Relaxed crystal structures

Ge2Te2S (Fdd2), relaxed in r2SCAN+rVV10:
{"group": "Fdd2", "cell": {"a": 8.987, "b": 12.219, "c": 23.022}, "sites": [["Ge", "16b", 0.1088, 0.0596, 0], ["Ge", "16b", 0.1062, 0.0616, 0.1522], ["S", "16b", 0.2581, 0.0324, 0.076], ["Te", "16b", 0.2624, 1.0053, 0.9099], ["Te", "16b", 0.0056, 0.2565, 0.9913]]}

Ge2Te2Se (Fdd2), relaxed in r2SCAN+rVV10:
{"group": "Fdd2", "cell": {"a": 8.992, "b": 12.275, "c": 23.642}, "sites": [["Ge", "16b", 0.1091, 0.0589, 0.999], ["Ge", "16b", 0.1059, 0.0614, 0.1546], ["Se", "16b", 0.2678, 0.0264, 0.0768], ["Te", "16b", 0.2637, 0.0037, 0.9115], ["Te", "16b", 0.007, 0.2551, 0.9914]]}
